Relaxed structures: Pm-3m BaNbO3(110) on R-3c GaF3(10-14)

3 cells of BaNbO3(110) on 2 of GaF3(10-14), with [1-11] along [20-2-1]; the film is strained by +0.3% and −3.5% in the plane and +1.4% along its normal. The learned potential PET-MAD placed the film on the substrate, for up to three pairs of terminations. DFT then relaxed up to 6 Å on each side of the interface, with the rest of the substrate held and the rest of the film rigid, and the same atoms of each slab alone.

The interface (12 Ba, 84 F, 28 Ga, 12 Nb and 36 O atoms), relaxed in r2SCAN+rVV10:
172
Lattice="0 7.1002 0 -9.6583 0 0 0 0 43.2" pbc="T T F"
F -8.774 5.488 6.538
F -3.945 5.488 6.538
F -5.747 1.962 6.573
F -0.917 1.962 6.573
Ga -4.881 1.603 8.027
Ga -0.052 1.603 8.027
Ga -9.604 5.149 8.017
Ga -4.775 5.149 8.017
F -8.992 3.361 8.124
F -4.162 3.361 8.124
F -5.481 6.912 8.123
F -0.652 6.912 8.123
F -8.123 1.047 8.863
F -3.294 1.047 8.863
F -6.359 4.604 8.864
F -1.53 4.604 8.864
F -5.763 1.953 9.646
F -0.934 1.953 9.646
F -8.719 5.499 9.634
F -3.89 5.499 9.634
Ga -7.271 1.333 10.56
Ga -2.442 1.333 10.56
F -7.891 3.12 10.584
F -3.062 3.12 10.584
Ga -7.218 4.882 10.561
Ga -2.388 4.882 10.561
F -6.599 6.668 10.586
F -1.77 6.668 10.586
F -8.796 0.761 11.49
F -3.967 0.761 11.49
F -5.687 4.313 11.485
F -0.858 4.313 11.485
F -6.365 1.643 12.204
F -1.536 1.643 12.204
F -8.122 5.193 12.204
F -3.293 5.193 12.204
Ga -4.829 1.063 13.146
Ga 0 1.063 13.146
F -9.001 2.838 13.146
F -4.172 2.838 13.146
Ga -4.829 4.613 13.146
Ga 0 4.613 13.146
F -5.487 6.388 13.146
F -0.657 6.388 13.146
F -8.122 0.483 14.088
F -3.293 0.483 14.088
F -6.365 4.033 14.088
F -1.536 4.033 14.088
F -5.708 1.377 14.793
F -0.879 1.377 14.793
F -8.78 4.927 14.793
F -3.95 4.927 14.793
Ga -7.244 0.797 15.735
Ga -2.415 0.797 15.735
F -7.901 2.572 15.735
F -3.072 2.572 15.735
Ga -7.244 4.347 15.735
Ga -2.415 4.347 15.735
F -6.586 6.122 15.735
F -1.757 6.122 15.735
F -8.78 0.217 16.677
F -3.95 0.217 16.677
F -5.708 3.767 16.677
F -0.879 3.767 16.677
F -6.365 1.111 17.381
F -1.536 1.111 17.381
F -8.122 4.661 17.381
F -3.293 4.661 17.381
Ga -4.829 0.531 18.323
Ga 0 0.531 18.323
F -9.001 2.306 18.323
F -4.172 2.306 18.323
Ga -4.829 4.081 18.323
Ga 0 4.081 18.323
F -5.487 5.856 18.323
F -0.657 5.856 18.323
F -1.535 3.513 19.212
F -3.293 7.051 19.218
F -8.159 7.072 19.34
F -6.303 3.528 19.38
F -0.893 0.87 19.948
F -3.908 4.407 19.937
F -5.717 0.804 19.98
F -8.749 4.388 19.954
Ga -2.457 0.3 20.84
F -3.067 2.097 20.848
Ga -2.352 3.851 20.867
F -1.737 5.646 20.874
Ga -7.258 0.26 20.982
F -7.849 2.046 20.951
Ga -7.26 3.834 20.992
F -6.6 5.595 20.979
F -0.796 3.316 21.746
F -3.951 6.8 21.84
F -8.759 6.765 22.009
F -5.77 3.315 22.105
F -1.65 0.664 22.471
F -3.264 4.312 22.457
F -6.342 0.573 22.602
F -8.153 4.119 22.621
F -4.061 1.808 23.325
F -8.916 1.704 23.411
Ga -4.739 0.097 23.509
Ga -0.244 0.097 23.492
Ga -0.057 3.5 23.529
Ga -4.59 3.641 23.515
F -0.619 5.387 23.599
F -5.44 5.436 23.668
F -1.758 3.015 24.036
F -3.409 6.513 24.69
O -0.845 0.573 25.145
F -5.715 0.861 25.092
O -9.132 3.501 25.273
O -4.388 3.566 25.284
F -7.673 5.969 25.35
Ba -8.315 1.151 26.485
Ba -1.935 3.431 26.504
Ba -5.221 5.755 26.611
O -3.481 1.153 26.698
Nb -5.106 2.298 26.729
O -6.769 3.444 26.691
Nb -8.431 4.593 26.723
Nb -1.913 7.052 26.656
O -0.396 5.683 26.815
O -2.815 5.825 28.006
O -1.084 1.027 28.053
O -5.942 1.054 28.064
O -9.155 3.404 28.1
O -4.387 3.441 28.119
O -7.577 5.797 28.112
O -1.94 3.442 29.527
Nb -3.549 4.625 29.549
O -8.369 1.079 29.561
Ba -3.55 1.06 29.59
Nb -0.329 2.248 29.564
Ba -6.775 3.441 29.604
O -5.158 5.812 29.565
Ba -0.34 5.811 29.576
Nb -6.771 6.997 29.556
O -5.962 1.079 31.018
O -1.131 1.079 31.017
O -9.182 3.446 31.018
O -4.35 3.446 31.017
O -7.569 5.813 31.017
O -2.743 5.812 31.018
Ba -8.393 1.062 32.503
O -3.547 1.079 32.482
Nb -5.155 2.265 32.494
O -6.766 3.445 32.482
Ba -1.955 3.429 32.503
Nb -8.375 4.632 32.494
Ba -5.174 5.796 32.503
O -0.328 5.812 32.482
Nb -1.936 6.999 32.494
O -6 1.031 33.856
O -9.22 3.398 33.856
O -2.781 5.764 33.856
O -1.152 1.036 33.969
O -4.371 3.402 33.969
O -7.591 5.769 33.969
Nb -6.635 0.039 35.439
O -8.389 1.057 35.401
Nb -0.196 2.405 35.439
O -1.95 3.424 35.401
Nb -3.416 4.772 35.439
O -5.169 5.791 35.401
Ba -3.451 1.121 35.573
Ba -6.671 3.488 35.573
Ba -0.232 5.855 35.573
O -5.87 1.15 36.667
O -9.089 3.517 36.667
O -2.65 5.884 36.667

The strained slab of Pm-3m BaNbO3(110) alone (12 Ba, 12 Nb and 36 O atoms), relaxed in r2SCAN+rVV10:
60
Lattice="0 7.1002 0 -9.6583 0 0 0 0 25.6" pbc="T T F"
O -1.06 1.148 7.177
O -4.279 3.515 7.177
O -7.499 5.882 7.177
Ba -8.301 1.109 8.263
Ba -1.862 3.476 8.263
Ba -5.081 5.842 8.264
Nb -1.811 0.018 8.392
O -3.607 1.004 8.416
Nb -5.03 2.385 8.392
O -6.826 3.371 8.416
Nb -8.249 4.752 8.392
O -0.387 5.738 8.416
O -6.004 1.001 9.843
O -9.223 3.368 9.843
O -2.784 5.734 9.843
O -1.218 1.004 9.984
O -4.438 3.37 9.984
O -7.657 5.737 9.984
O -8.396 1.073 11.326
Ba -3.582 1.059 11.334
Nb -0.345 2.264 11.32
Ba -6.801 3.425 11.333
O -1.957 3.44 11.326
Nb -3.564 4.631 11.321
O -5.176 5.807 11.326
Ba -0.362 5.792 11.333
Nb -6.784 6.998 11.32
O -5.977 1.086 12.795
O -1.145 1.087 12.795
O -9.196 3.453 12.795
O -4.365 3.453 12.795
O -7.584 5.82 12.795
O -2.758 5.82 12.795
Ba -8.408 1.07 14.281
O -3.562 1.086 14.26
Nb -5.17 2.273 14.272
Ba -1.969 3.436 14.281
O -6.781 3.453 14.26
Nb -8.389 4.639 14.272
Ba -5.189 5.803 14.281
O -0.342 5.819 14.26
Nb -1.951 7.006 14.272
O -6.015 1.038 15.634
O -9.234 3.405 15.634
O -2.795 5.772 15.634
O -1.167 1.043 15.747
O -4.386 3.409 15.747
O -7.605 5.776 15.747
Nb -6.649 0.046 17.217
O -8.403 1.065 17.179
Nb -0.211 2.413 17.217
O -1.965 3.431 17.179
Nb -3.43 4.779 17.217
O -5.184 5.798 17.179
Ba -3.466 1.128 17.351
Ba -6.685 3.495 17.351
Ba -0.247 5.862 17.351
O -5.884 1.158 18.445
O -9.104 3.524 18.445
O -2.665 5.891 18.445
